Relaxed structures: amorphous SiO2/HfO2 with an oxide layer of 75% Ra and 25% Zr

Each slab has the added oxide between SiO2 below and HfO2 above. Learned potentials melted, quenched and relaxed it. DFT then relaxed only its middle, for up to 12 steps.

A slab (Hf24O106Ra6Si24Zr2), relaxed in r2SCAN:
162
Lattice="10.5 0 0 0 10.5 0 0 0 30" pbc="T T F"
O 6.726 3.791 5.208
O 4.233 2.712 5.278
O 1.91 1.123 5.667
O 9.252 4.657 5.704
Si 5.255 3.833 5.893
O 4.84 5.424 5.871
O 0.233 6.815 6.021
O 0.331 9.541 6.043
Si 3.357 1.663 6.194
Si 7.985 3.82 6.236
O 4.16 0.255 6.422
O 8.543 8.26 6.496
O 8.288 2.269 6.554
Si 10.364 5.351 6.659
Si 10.164 8.204 6.656
Si 1.011 0.326 6.769
O 1.026 4.237 6.802
O 6.202 9.382 6.895
O 4.175 7.852 7.028
Si 4.406 6.244 7.237
Si 4.647 9.438 7.275
O 10.489 1.35 7.474
O 2.946 2.609 7.475
O 5.408 3.419 7.489
Si 7.622 9.087 7.549
O 7.623 4.59 7.626
O 3.037 5.492 7.628
Si 8.918 1.454 7.792
Si 2.288 4.052 7.803
O 8.337 10.475 7.886
O 1.908 10.267 7.993
O 9.9 5.67 8.191
O 10.433 8.205 8.27
O 5.475 5.844 8.446
Si 6.268 4.406 8.479
O 4.267 9.809 8.816
O 7.386 8.302 8.934
O 8.599 2.178 9.19
Si 10.288 6.881 9.197
Si 2.805 10.284 9.328
O 1.73 3.909 9.351
O 6.29 3.774 9.918
O 2.947 1.208 10.119
O 1.002 6.288 10.09
O 9.266 7.349 10.377
Si 8.16 8.547 10.373
O 2.218 9.196 10.358
O 8.894 10.035 10.413
Si 8.548 1.112 10.516
Si 0.963 4.711 10.531
O 6.971 1.236 10.828
O 9.924 4.265 10.907
Si 6.374 2.71 11.117
Si 3.57 1.431 11.617
O 4.907 2.338 11.6
O 9.425 1.832 11.682
O 7.277 8.384 11.685
O 3.787 7.666 11.831
Si 2.794 8.989 11.868
O 1.692 4.703 11.972
Si 9.14 3.414 12.095
O 7.456 3.481 12.086
O 3.717 10.397 12.178
O 2.676 2.407 12.564
O 4.114 4.917 12.641
Si 4.267 6.553 12.949
Si 2.777 4.003 12.999
O 1.71 8.9 12.998
O 5.889 6.689 13.094
Si 7.076 7.868 13.25
O 9.514 3.866 13.561
Ra 0.379 6.779 13.578
O 8.323 7.077 13.873
O 6.568 9.052 14.185
O 3.502 6.875 14.296
O 2.312 4.138 14.511
Ra 6.793 4.566 14.657
O 5.279 2.395 14.834
Ra 4.073 9.449 14.894
Ra 0.439 2.475 15.38
O 2.669 1.079 16.259
O 1.699 8.565 16.364
Zr 4.414 2.25 16.488
Ra 2.743 5.98 16.616
Ra 7.433 9.455 16.68
O 5.021 4.125 17.149
O 0.301 4.387 17.143
O 5.1 7.901 17.161
O 5.46 0.758 17.261
Zr 1.795 10.121 17.407
O 10.465 0.629 17.491
O 3.41 9.983 18.764
O 3.939 2.481 18.94
O 8.804 8.762 18.92
Hf 0.2 4.35 19.043
O 3.926 5.9 19.002
Hf 5.176 7.599 19.042
O 1.335 2.541 19.116
O 6.475 5.981 19.075
O 1.28 6.2 19.114
O 6.448 2.457 19.171
Hf 5.206 4.223 19.165
O 6.207 9.465 19.218
Hf 5.107 0.744 19.319
O 0.911 9.501 19.321
Hf 10.451 1.069 19.453
O 9.286 5.781 19.549
O 9.313 2.883 19.597
Hf 10.307 7.655 19.711
O 3.691 7.897 20.521
O 8.862 0.574 20.557
Hf 2.687 2.558 20.649
Hf 2.655 6.029 20.634
Hf 7.725 9.365 20.604
Hf 2.534 9.575 20.639
Hf 7.692 2.345 20.68
Hf 7.683 6.101 20.701
O 3.876 4.242 20.825
O 3.747 0.767 20.916
O 1.284 4.322 21.042
O 6.434 0.721 21.109
O 1.198 0.843 21.109
O 6.785 4.249 21.069
O 6.429 7.693 21.082
O 1.252 7.749 21.186
O 8.991 7.757 21.2
O 2.409 2.513 22.786
O 7.659 2.516 22.786
O 2.406 6.004 22.788
O 7.658 6.006 22.788
O 2.405 9.504 22.784
O 7.654 9.509 22.782
O 5.131 2.506 22.986
O 10.38 2.507 22.98
O 5.129 6.004 22.987
O 10.379 6.006 22.984
O 5.126 9.502 22.98
O 10.378 9.508 22.974
Hf 0.992 0.757 23.266
Hf 6.24 0.754 23.268
Hf 0.995 4.257 23.27
Hf 6.245 4.256 23.274
Hf 0.992 7.756 23.267
Hf 6.24 7.754 23.27
Hf 3.656 2.503 24.373
Hf 8.907 2.505 24.37
Hf 3.655 6.001 24.375
Hf 8.907 6.006 24.373
Hf 3.654 9.5 24.371
Hf 8.906 9.506 24.366
O 2.358 0.758 24.74
O 7.609 0.76 24.739
O 2.362 4.256 24.748
O 7.613 4.259 24.749
O 2.358 7.753 24.743
O 7.61 7.761 24.741
O 4.799 0.748 24.793
O 10.051 0.754 24.791
O 4.804 4.252 24.8
O 10.054 4.255 24.794
O 4.8 7.753 24.798
O 10.051 7.759 24.792

A slab (Hf24O106Ra6Si24Zr2), relaxed in r2SCAN:
162
Lattice="10.5 0 0 0 10.5 0 0 0 30" pbc="T T F"
O 2.177 1.953 5.158
O 4.917 3.121 5.42
O 10.025 1.533 5.576
O 7.594 2.522 5.672
O 1.139 9.95 5.678
O 7.888 10.375 5.805
Si 1.027 1.058 5.936
Si 3.613 2.255 5.931
O 4.228 0.771 6.105
Si 8.544 1.323 6.221
O 7.317 7.693 6.202
Si 6.32 3.353 6.257
O 6.665 4.953 6.264
O 0.892 7.412 6.417
O 9.104 5.886 6.538
O 3.289 8.769 6.556
Si 1.653 8.799 6.725
O 0.946 4.78 6.759
Si 7.544 6.204 6.845
Si 7.343 9.203 6.805
Si 0.102 6.146 7.066
Si 4.272 9.977 7.074
O 3.107 3.1 7.231
O 5.803 9.532 7.197
O 1.308 1.248 7.542
O 6.145 2.661 7.735
Si 2.081 4.221 7.766
O 8.712 1.345 7.865
O 3.034 5.487 8.122
O 8.376 9.32 8.085
O 1.35 9.315 8.267
O 7.179 6.339 8.423
O 3.615 0.023 8.459
O 10.498 6.438 8.646
Si 2.012 0.276 8.653
O 1.195 3.584 8.949
Si 8.544 0.18 8.989
O 5.296 4.428 9.128
Si 6.006 2.994 9.297
Si 3.938 5.188 9.464
O 7.13 0.349 9.733
Si 6.331 6.647 9.844
O 4.65 6.576 9.914
O 2.032 1.276 9.975
O 4.966 2.029 10.102
O 9.709 10.399 10.071
Si 1.918 2.922 10.224
O 7.306 3.211 10.197
Si 0.08 6.686 10.246
O 6.446 8.261 10.182
O 3.111 4.105 10.439
O 9.347 7.719 10.588
O 1.404 7.478 10.797
Si 6.65 9.724 10.789
O 6.891 5.826 11.139
O 10.432 5.353 11.151
Si 9.439 9.219 11.182
O 0.927 2.956 11.479
Si 5.018 1.479 11.624
O 5.411 10.374 11.551
O 7.96 9.549 11.816
Zr 7.249 3.996 12.077
Si 0.087 4.15 12.258
Si 1.382 8.127 12.328
O 0.126 9.285 12.255
O 3.709 1.702 12.53
O 6.127 2.305 12.53
O 9.083 3.564 12.472
O 2.675 9.11 12.562
Ra 1.246 1.016 13.481
O 1.063 7.134 13.482
Ra 6.885 7.612 13.585
O 0.768 4.189 13.684
O 7.014 4.999 14.008
O 4.372 7.581 14.007
Si 3.549 8.965 13.99
O 4.639 10.171 14.214
Zr 4.65 1.753 14.488
O 4.972 3.73 14.812
Ra 2.744 5.542 14.859
O 9.538 0.79 14.998
O 2.524 9.08 15.225
Si 6.209 4.598 15.402
O 2.993 1.901 15.53
O 6.277 1.447 15.662
O 7.622 8.954 15.766
Hf 7.901 0.344 15.879
Ra 10.017 3.294 15.99
O 5.516 5.805 16.301
Ra 0.202 8.616 16.33
O 7.262 3.837 16.413
O 0.83 6.073 16.537
Ra 4.914 8.72 16.806
Hf 2.893 2.083 17.607
O 1.348 0.825 17.681
O 8.015 1.102 17.719
O 1.833 3.752 17.673
O 4.745 0.973 17.814
O 4.514 3.552 17.763
Hf 6.279 2.441 17.86
Hf 0.979 5.413 18.33
O 9.728 4.335 18.396
Hf 4.951 5.411 18.404
O 3.166 6.54 18.377
O 6.499 6.883 18.52
O 9.77 6.937 18.516
Hf 8.188 5.506 18.651
O 6.644 4.241 18.917
O 3.072 9.467 19.013
O 9.931 9.604 18.989
O 6.422 9.636 19.163
Hf 1.143 0.201 19.576
Hf 8.277 0.214 19.639
Hf 4.659 0.11 19.717
O 2.955 1.606 19.728
O 6.448 1.687 19.768
O 9.966 1.478 19.914
Hf 2.974 7.644 20.174
O 1.234 6.153 20.328
Hf 6.475 7.844 20.331
Hf 9.982 7.833 20.289
O 4.736 6.056 20.387
O 8.224 6.153 20.481
O 1.254 8.764 20.552
O 4.683 8.687 20.724
O 8.241 8.812 20.684
O 4.713 3.444 21.343
O 1.226 3.468 21.31
O 8.247 3.457 21.344
O 1.29 0.909 21.588
O 4.706 0.916 21.58
O 8.133 0.909 21.585
Hf 9.99 2.442 21.75
Hf 2.959 2.455 21.762
Hf 6.485 2.49 21.769
O 2.962 6.888 22.183
O 6.464 6.887 22.177
O 9.976 6.884 22.181
Hf 1.234 5.35 22.381
Hf 4.733 5.354 22.38
Hf 8.238 5.351 22.379
O 6.472 9.46 22.847
O 2.982 4.365 22.878
O 6.484 4.367 22.877
O 9.982 4.361 22.887
O 2.967 9.458 22.859
O 9.967 9.454 22.862
Hf 1.212 0.057 23.407
Hf 4.714 0.059 23.396
Hf 8.215 0.059 23.408
O 2.972 1.395 23.562
O 6.471 1.395 23.564
O 9.973 1.391 23.58
Hf 2.969 7.79 23.988
Hf 6.47 7.795 23.983
Hf 9.973 7.787 23.989
O 1.223 6.536 24.126
O 4.723 6.54 24.12
O 8.223 6.542 24.117
O 1.219 8.977 24.708
O 4.725 8.981 24.7
O 8.213 8.98 24.708

A slab (Hf24O106Ra6Si24Zr2), relaxed in r2SCAN:
162
Lattice="10.5 0 0 0 10.5 0 0 0 30" pbc="T T F"
O 7.251 0.693 5.344
O 4.544 0.043 5.428
O 0.292 7.362 5.375
O 1.915 9.595 5.5
O 9.718 9.804 5.46
O 3.735 7.748 5.569
O 5.562 2.706 5.818
O 0.119 4.393 5.792
Si 0.486 8.895 5.944
Si 3.477 9.357 5.95
Si 5.759 1.071 5.981
Si 8.717 0.44 6.076
O 9.642 1.796 6.074
O 4.323 5.068 6.074
Si 0.344 5.976 6.271
Si 3.5 6.407 6.531
Si 5.507 4.121 6.69
O 1.92 6.02 6.749
Si 10.071 3.192 6.787
O 6.832 5.11 6.821
O 9.479 6.137 7.201
O 8.28 10.356 7.547
O 5.866 0.78 7.577
O 8.721 3.647 7.551
O 0.529 8.757 7.578
O 3.595 9.379 7.578
Si 8.234 5.179 7.688
O 0.654 3.058 8.003
O 4.152 6.838 7.958
O 6.113 8.684 7.964
O 5.189 3.599 8.198
Si 6.819 10.139 8.23
Si 4.563 8.34 8.382
O 0.574 0.648 8.574
O 2.917 2.112 8.984
Si 0.458 9.596 8.95
Si 1.278 2.034 9.062
O 8.135 5.593 9.252
Si 4.025 3.274 9.397
O 0.361 5.452 9.736
O 9.708 9.031 9.807
O 6.951 10.385 9.791
O 2.974 4.465 9.902
O 4.325 8.562 9.938
O 1.78 9.336 9.864
Si 9.347 5.519 10.342
Si 1.801 5.415 10.544
O 2.393 6.885 10.47
O 0.738 2.446 10.551
Si 2.854 8.409 10.626
O 4.912 2.822 10.687
O 8.844 1.418 10.86
O 9.133 4.101 11.137
Si 7.659 0.349 11.155
O 9.134 6.865 11.296
Si 9.43 8.502 11.317
Si 9.839 2.591 11.414
O 8.224 9.464 11.852
O 6.51 1.076 12.013
Si 5.178 2.021 12.094
O 1.29 5.139 12.089
O 3.114 8.752 12.144
O 0.248 8.751 12.222
O 3.912 1.031 12.367
O 10.07 2.524 12.975
O 5.354 2.972 13.396
Si 1.692 5.572 13.644
Zr 3.866 9.908 13.563
Si 0.822 8.543 13.728
O 1.717 7.189 13.829
Ra 8.493 4.502 13.932
O 3.064 4.872 13.932
Ra 1.998 2.348 14.082
O 5.468 8.92 14.149
O 1.821 9.699 14.303
O 9.964 8.347 14.606
O 0.569 5.107 14.766
O 7.109 1.249 15.028
O 4.41 0.596 15.164
Ra 4.704 6.345 15.229
Zr 5.556 2.48 15.411
O 8.009 6.704 15.655
Hf 6.258 10.014 15.695
O 6.593 4.166 15.806
Si 8.953 7.999 15.869
O 8.151 9.345 16.224
O 3.791 3.146 16.275
O 1.45 1.528 16.603
O 9.306 4.503 16.791
Hf 0.344 5.737 16.803
O 10.101 7.577 17.013
O 5.356 8.711 16.997
O 2.333 6.247 17.102
Ra 9.117 1.66 17.237
Ra 1.931 9.463 17.175
O 6.081 1.026 17.299
Hf 7.383 5.23 17.405
O 5.489 5.967 17.64
Hf 2.605 2.634 17.742
O 7.646 6.858 18.617
Hf 5.813 7.71 18.644
O 7.464 3.699 18.709
O 0.589 5.397 18.829
O 0.709 2.719 18.922
O 3.681 1.599 19.013
O 0.034 10.402 19.006
Hf 5.499 0.463 19.053
O 3.364 4.146 19.055
Hf 2.643 6.029 19.09
O 4.015 9.577 19.168
O 1.736 7.841 19.615
O 6.653 9.423 19.562
O 4.258 7.066 19.912
Ra 9.492 7.97 19.982
Hf 0.579 1.179 20.345
O 5.84 1.855 20.519
Hf 0.421 4.103 20.458
Hf 4.018 3.095 20.632
Hf 7.454 3.375 20.62
Hf 3.153 8.693 20.612
O 9.27 2.121 20.713
O 2.005 2.6 21.023
O 5.607 4.424 21.004
O 9.045 4.845 20.997
O 1.966 5.299 21.031
O 2.011 10.313 21.099
O 0.314 3.774 22.675
O 3.813 3.772 22.673
O 7.311 3.775 22.676
O 0.315 9.025 22.672
O 3.812 9.021 22.674
O 7.311 9.024 22.671
O 3.812 1.048 22.869
O 0.314 1.051 22.868
O 7.312 1.051 22.867
O 0.312 6.3 22.867
O 3.812 6.297 22.868
O 7.312 6.299 22.868
Hf 2.061 5.183 23.157
Hf 5.561 5.183 23.159
Hf 9.061 5.185 23.159
Hf 2.062 10.434 23.159
Hf 5.562 10.434 23.159
Hf 9.062 10.437 23.155
Hf 0.314 2.52 24.259
Hf 3.813 2.519 24.257
Hf 7.313 2.519 24.259
Hf 0.314 7.77 24.255
Hf 3.813 7.767 24.258
Hf 7.313 7.77 24.255
O 2.063 3.811 24.63
O 5.56 3.81 24.631
O 9.062 3.813 24.632
O 2.062 9.06 24.631
O 5.563 9.061 24.63
O 9.062 9.063 24.625
O 2.063 1.37 24.686
O 5.563 1.37 24.685
O 9.062 1.372 24.683
O 2.062 6.619 24.682
O 5.563 6.62 24.684
O 9.062 6.623 24.683

A slab (Hf24O106Ra6Si24Zr2), relaxed in r2SCAN:
162
Lattice="10.5 0 0 0 10.5 0 0 0 30" pbc="T T F"
O 6.674 5.241 5.381
O 9.338 4.465 5.521
O 5.724 2.921 5.625
O 8.583 6.984 5.61
O 5.652 0.36 5.754
O 3.814 4.537 5.836
O 7.84 9.416 5.848
O 0.932 2.723 5.897
O 0.122 8.522 5.852
Si 8.158 5.497 6.01
O 5.369 8.294 6.001
O 1.144 0.239 6.095
Si 5.435 4.437 6.079
O 3.397 1.702 6.188
O 3.029 6.829 6.217
Si 9.041 8.372 6.266
Si 5.002 1.686 6.371
Si 6.322 9.556 6.415
Si 0.051 3.935 6.475
Si 1.845 1.586 6.598
O 1.177 5.092 6.697
O 2.973 9.179 6.742
Si 1.333 9.261 6.699
Si 2.759 5.348 6.798
Si 4.019 7.942 6.833
O 5.596 4.886 7.642
O 8.157 5.403 7.638
O 5.412 1.902 7.916
O 9.838 3.473 7.87
O 8.956 8.503 7.888
O 6.14 9.698 8.032
O 1.737 1.59 8.217
O 4.577 7.365 8.269
O 0.969 8.95 8.256
O 3.217 5.222 8.381
Si 8.679 4.283 8.688
Si 4.744 5.787 8.695
Si 9.995 9.21 8.901
O 9.903 0.354 8.95
O 7.448 3.324 9.146
Si 6.16 2.303 9.293
Si 0.784 1.152 9.455
Si 5.704 9.878 9.599
O 9.098 5.185 9.933
O 4.098 9.876 9.856
O 6.37 0.839 10.024
O 1 6.208 10.008
O 5.112 3.168 10.192
O 5.46 5.793 10.189
O 1.657 0.222 10.419
O 0.42 2.443 10.369
O 10.116 8.564 10.354
O 6.287 8.647 10.517
Si 10.297 5.534 10.913
Si 0.837 7.622 10.899
Si 2.919 9.886 11.02
Si 5.441 4.397 11.221
O 2.205 8.378 11.188
Si 6.083 7.411 11.546
Si 0.193 2.651 11.966
O 6.811 4.069 11.982
O 10.176 4.279 11.952
O 7.439 6.749 12.022
O 10.453 6.76 12.024
O 4.238 4.64 12.215
O 3.402 10.465 12.399
O 9.57 1.614 12.468
O 4.859 7.324 12.524
O 1.327 2.883 13.059
Ra 5.128 1.827 13.403
Zr 7.798 5.23 13.446
O 2.106 6.064 13.83
Hf 4.098 5.768 13.935
O 7.491 0.863 14.004
Si 8.824 1.714 13.962
Zr 0.647 4.799 13.952
O 8.715 3.357 14.235
O 6.219 5.658 14.439
O 9.457 5.87 14.425
Ra 1.9 0.067 14.702
O 3.848 3.996 14.713
O 9.843 1.269 15.174
O 4.832 0.387 15.624
O 0.832 4.091 15.764
O 3.736 6.249 16.226
O 2.472 8.572 16.284
Ra 7.221 9.878 16.411
O 2.487 1.968 16.505
Hf 2.922 3.92 16.509
Hf 9.532 2.868 16.588
O 7.604 2.958 16.822
Ra 0.257 6.688 17.061
Si 3.467 7.648 17.113
Hf 4.287 1.332 17.227
Ra 6.426 5.669 17.155
O 4.631 3.292 17.363
O 4.918 8.123 17.749
O 9.286 1.504 18.048
O 9.753 4.34 17.962
O 8.322 7.606 18.106
O 2.32 4.654 18.258
O 6.08 0.914 18.355
O 2.741 7.412 18.624
Hf 7.503 2.266 18.786
O 3.487 0.554 18.865
O 7.404 4.282 19.065
O 0.23 8.606 19.364
O 5.443 6.115 19.924
Hf 8.947 7.779 19.945
Hf 4.596 7.967 19.88
Ra 0.578 0.702 19.964
Hf 9.524 4.401 19.959
O 0.12 6.167 20.039
Hf 2.426 4.132 20.112
Hf 4.851 0.856 20.238
O 0.697 3.355 20.167
O 5.929 2.6 20.317
Hf 1.602 7.575 20.324
O 5.631 9.508 20.282
O 8.568 2.652 20.629
O 3.292 2.451 20.745
Hf 6.337 4.56 20.685
O 2.978 9.08 20.735
O 8.146 5.88 20.805
O 2.895 6.008 20.803
O 8.479 9.433 20.768
O 4.584 0.71 22.375
O 9.835 0.718 22.38
O 4.578 4.213 22.37
O 9.829 4.227 22.377
O 4.585 7.708 22.378
O 9.837 7.732 22.387
O 2.054 0.716 22.572
O 7.304 0.717 22.576
O 2.048 4.216 22.563
O 7.301 4.222 22.57
O 2.055 7.719 22.575
O 7.307 7.721 22.582
Hf 3.165 2.467 22.852
Hf 8.414 2.471 22.857
Hf 3.168 5.965 22.854
Hf 8.419 5.971 22.866
Hf 3.17 9.467 22.859
Hf 8.423 9.471 22.871
Hf 0.581 0.72 23.965
Hf 5.83 0.714 23.963
Hf 0.581 4.22 23.96
Hf 5.826 4.215 23.959
Hf 0.586 7.721 23.97
Hf 5.832 7.714 23.967
O 4.529 2.466 24.329
O 9.78 2.478 24.331
O 4.533 5.959 24.332
O 9.788 5.975 24.34
O 4.535 9.463 24.336
O 1.724 2.47 24.382
O 6.971 2.467 24.382
O 1.73 5.965 24.381
O 6.976 5.964 24.391
O 1.73 9.471 24.387
O 6.976 9.468 24.393
O 9.786 9.479 24.351

A slab (Hf24O106Ra6Si24Zr2), relaxed in r2SCAN:
162
Lattice="10.5 0 0 0 10.5 0 0 0 30" pbc="T T F"
O 9.456 5.36 5.317
O 6.75 5.894 5.339
O 4.896 7.964 5.313
O 4.37 0.25 5.614
O 0.571 7.324 5.614
O 1.628 4.806 5.7
O 2.514 9.02 5.715
O 4.18 5.397 5.771
Si 5.356 6.507 5.932
Si 4.083 9.208 6.037
O 6.089 2.103 6.08
O 3.513 2.834 6.058
Si 8.049 5.33 6.144
Si 0.357 5.767 6.053
O 0.042 10.028 6.067
Si 1.043 8.726 6.274
Si 4.574 1.642 6.431
Si 3.06 4.377 6.372
O 7.927 3.803 6.652
O 8.487 1.21 6.849
Si 7.349 2.369 7.061
Si 9.803 0.37 7.271
O 8.207 6.273 7.464
O 5.62 6.753 7.515
O 4.476 9.098 7.618
O 0.142 5.611 7.673
O 1.114 8.47 7.866
O 4.504 1.344 8.036
O 0.369 1.413 7.976
O 2.906 4.525 7.995
O 9.441 9.755 8.4
Si 4.758 7.742 8.452
O 6.78 2.412 8.597
Si 9.351 6.058 8.578
O 3.315 7.041 8.619
Si 0.017 8.71 9.024
Si 5.585 1.54 9.224
Si 2.974 5.596 9.247
O 9.65 7.407 9.397
Si 0.45 1.74 9.58
O 8.885 5.006 9.728
O 6.176 0.134 9.766
O 5.513 8.134 9.815
O 0.271 3.306 9.883
O 1.904 1.32 10.102
O 1.571 5.747 10.068
O 0.843 9.12 10.316
O 4.101 5.246 10.38
O 9.879 0.998 10.54
O 5.007 2.383 10.469
O 3.825 10.283 10.478
Si 5.257 9.54 10.55
Si 9.689 4.089 10.794
Si 2.689 0.594 11.277
O 3.211 7.838 11.262
Si 1.849 8.536 11.473
O 8.765 3.048 11.643
Si 1.3 5.88 11.669
O 10.453 4.997 11.921
O 7.889 0.491 12.028
Si 9.207 1.472 11.963
Si 4.709 2.445 12.043
Si 4.132 5.447 12.012
O 5.719 9.499 12.123
O 0.863 7.39 12.194
O 3.255 1.74 12.289
O 1.956 10.008 12.27
O 4.726 3.962 12.541
O 2.558 5.343 12.522
O 5.071 6.497 12.736
Si 6.571 0.19 12.908
O 5.769 1.607 12.942
O 10.01 1.215 13.296
Ra 9.334 8.706 13.466
Zr 5.62 7.916 14.199
O 7.337 7.25 14.282
O 6.894 9.958 14.27
Ra 6.418 4.457 14.693
Ra 2.244 1.008 14.875
O 4.167 9.568 15.418
O 4.918 6.554 15.459
O 0.339 9.248 15.52
O 4.367 2.824 15.652
Ra 8.797 0.868 16.065
O 8.346 3.481 16.256
Ra 0.46 4.596 16.692
O 0.672 1.928 16.762
O 3.164 4.858 17.303
Hf 4.314 6.424 17.315
Hf 0.817 8.822 17.309
Hf 4.134 9.633 17.355
Hf 4.245 3.09 17.534
O 2.856 7.833 17.452
O 5.691 8.209 17.511
O 4.509 1.003 17.895
O 5.897 4.547 17.876
O 10.48 7.098 17.885
O 2.167 10.231 17.985
Hf 7.713 3.385 18.106
O 6.87 1.619 18.17
O 10.067 10.162 18.222
Hf 0.838 1.442 18.682
O 2.53 2.672 18.661
O 9.156 4.876 18.721
O 9.425 2.307 18.884
O 8.123 8.42 19.106
O 4.91 6.574 19.331
Hf 6.219 8.069 19.441
Hf 9.367 6.788 19.551
O 4.939 9.567 19.554
Hf 5.598 1.035 19.73
O 4.884 3.007 19.691
O 7.437 3.615 20.243
Hf 5.724 4.812 20.185
Zr 9.237 9.926 20.174
Ra 2.462 8.231 20.276
O 0.887 2.929 20.4
Hf 9.565 3.757 20.424
O 10.363 8.267 20.419
O 7.271 6.323 20.535
O 7.343 0.31 20.685
O 0.358 0.45 20.691
Hf 2.886 3.046 20.665
O 3.767 4.961 20.834
O 0.036 5.581 20.767
O 3.775 1.155 20.853
O 2.107 4.36 22.408
O 5.614 4.361 22.41
O 9.108 4.357 22.411
O 2.107 9.609 22.407
O 5.617 9.61 22.409
O 9.108 9.608 22.412
O 2.107 1.633 22.6
O 5.609 1.635 22.602
O 9.106 1.633 22.608
O 2.109 6.884 22.6
O 5.611 6.884 22.603
O 9.109 6.883 22.605
Hf 0.356 0.518 22.894
Hf 3.859 0.52 22.891
Hf 7.358 0.517 22.897
Hf 0.358 5.769 22.893
Hf 3.86 5.77 22.891
Hf 7.36 5.768 22.895
Hf 2.108 3.104 23.989
Hf 5.609 3.104 23.992
Hf 9.108 3.103 23.995
Hf 2.111 8.354 23.99
Hf 5.612 8.354 23.992
Hf 9.111 8.353 23.994
O 0.359 1.956 24.419
O 3.857 1.956 24.415
O 7.356 1.954 24.422
O 0.357 4.396 24.366
O 3.858 4.396 24.361
O 7.358 4.394 24.369
O 0.362 7.206 24.417
O 3.86 7.206 24.417
O 7.36 7.203 24.421
O 0.359 9.646 24.367
O 3.86 9.647 24.36
O 7.359 9.644 24.37

A slab (Hf24O106Ra6Si24Zr2), relaxed in r2SCAN:
162
Lattice="10.5 0 0 0 10.5 0 0 0 30" pbc="T T F"
O 3.771 7.743 5.446
O 9.585 5.311 5.55
O 9.933 0.17 5.724
O 9.465 2.635 5.673
O 1.26 6.575 5.723
O 5.697 9.625 5.727
O 1.648 9.165 5.824
O 7.476 1.032 6.087
Si 2.315 7.725 6.142
O 9.752 8.157 6.103
O 6.062 6.858 6.217
Si 5.131 8.196 6.233
Si 10.224 6.617 6.288
Si 9.016 1.282 6.441
O 4.958 1.707 6.423
Si 0.182 9.459 6.44
Si 6.038 0.501 6.55
Si 9.757 3.975 6.478
O 5.662 4.224 6.792
O 0.708 3.971 7.195
Si 4.71 3.021 7.362
O 3.136 3.356 7.389
Si 5.891 5.716 7.391
O 8.655 4.036 7.667
O 2.402 7.455 7.753
O 4.741 8.423 7.804
O 9.818 6.382 7.859
O 0.458 9.829 8.016
O 6.136 0.165 8.109
O 9.345 1.273 8.061
Si 1.774 3.389 8.26
O 4.539 5.926 8.283
O 7.151 5.95 8.38
Si 8.667 5.42 8.5
Si 3.788 7.325 8.559
O 1.317 1.88 8.691
Si 0.189 0.711 8.85
O 5.104 2.772 8.906
O 1.975 4.289 9.636
Si 6.229 10.293 9.678
O 9.093 5.151 10.028
O 3.3 7.681 10.014
O 7.268 9.097 10.079
O 4.823 9.729 10.24
O 10.397 0.518 10.445
O 6.416 1.166 10.503
Si 5.35 2.438 10.459
O 3.817 1.895 10.854
O 0.87 6.295 10.921
Si 2.046 5.118 11.047
Si 3.672 8.915 10.953
Si 9.768 6.089 11.143
O 6.063 6.878 11.184
O 2.491 9.973 11.174
O 5.873 3.617 11.326
O 8.817 7.385 11.297
Si 7.264 8.045 11.347
O 3.523 5.651 11.466
Si 2.985 0.901 11.78
O 9.916 2.79 11.756
Si 10.483 1.252 11.915
Si 4.695 6.63 12.093
O 1.585 1.551 12.282
O 4.064 8.155 12.326
O 1.56 4.252 12.372
O 9.684 5.285 12.583
Si 0.027 3.858 12.833
O 7.138 8.672 12.788
O 3.861 0.686 13.134
O 9.81 0.548 13.181
Ra 7.132 4.254 13.335
O 5.077 6.205 13.584
O 4.569 3.721 13.961
Ra 9.408 8.363 14.136
Hf 3.383 2.27 14.318
O 10.222 3.356 14.311
Ra 5.464 9.477 14.733
Zr 4.082 5.33 15.184
O 7.967 10.268 15.159
Zr 9.166 1.168 15.263
O 1.853 1.314 15.411
O 7.494 2.508 15.446
O 2.34 6.289 15.58
O 2.663 3.732 15.686
O 8.057 6.422 15.761
O 4.468 1.684 15.878
O 2.612 9.172 15.912
O 0.078 10.052 15.952
O 4.809 7.133 16.191
Si 1.611 10.398 16.213
O 5.653 4.701 16.418
Ra 10.404 5.052 16.42
Hf 6.056 2.705 16.758
Hf 6.643 6.536 17.027
Hf 2.905 7.519 17.062
Hf 2.569 2.416 17.179
O 9.424 1.593 17.321
O 2.067 0.481 17.719
O 6.923 8.404 17.735
O 6.436 1.125 17.932
O 1.103 3.309 18.106
O 1.061 7.262 18.073
O 4.15 2.935 18.276
O 7.358 3.504 18.39
O 3.689 5.903 18.455
O 3.848 8.565 18.561
Hf 8.188 1.55 18.757
O 7.44 6.22 18.949
O 8.33 10.195 19.494
O 9.883 5.105 19.612
Hf 7.604 8.303 19.553
Ra 4.62 0.348 19.665
Ra 0.495 10.223 19.739
Hf 3.867 4.072 19.926
Hf 0.629 6.66 19.886
Hf 4.082 7.182 19.916
Hf 0.586 3.575 20
Hf 7.133 4.526 20.059
O 2.024 5.116 20.244
O 5.354 5.432 20.302
O 9.373 2.441 20.369
O 9.482 7.803 20.41
O 2.384 2.536 20.495
O 5.749 2.916 20.513
O 5.826 8.125 20.491
O 2.233 7.815 20.573
O 0.54 3.987 22.145
O 4.046 3.986 22.139
O 7.544 3.987 22.142
O 0.545 9.238 22.155
O 4.047 9.239 22.155
O 7.548 9.241 22.156
O 0.544 1.46 22.342
O 4.045 1.459 22.342
O 7.545 1.46 22.349
O 0.546 6.712 22.343
O 4.046 6.712 22.338
O 7.545 6.714 22.344
Hf 2.295 2.576 22.625
Hf 5.794 2.575 22.627
Hf 9.294 2.578 22.631
Hf 2.296 7.829 22.636
Hf 5.795 7.83 22.635
Hf 9.296 7.83 22.637
Hf 0.544 5.24 23.729
Hf 4.045 5.239 23.724
Hf 7.543 5.239 23.727
Hf 0.544 10.494 23.738
Hf 4.044 10.493 23.739
Hf 7.545 10.492 23.742
O 2.296 3.947 24.094
O 5.793 3.945 24.096
O 9.291 3.947 24.102
O 2.295 9.2 24.109
O 5.796 9.197 24.111
O 9.297 9.199 24.112
O 2.294 1.143 24.16
O 5.791 1.14 24.163
O 9.296 1.142 24.163
O 2.296 6.388 24.157
O 5.792 6.386 24.156
O 9.294 6.387 24.157
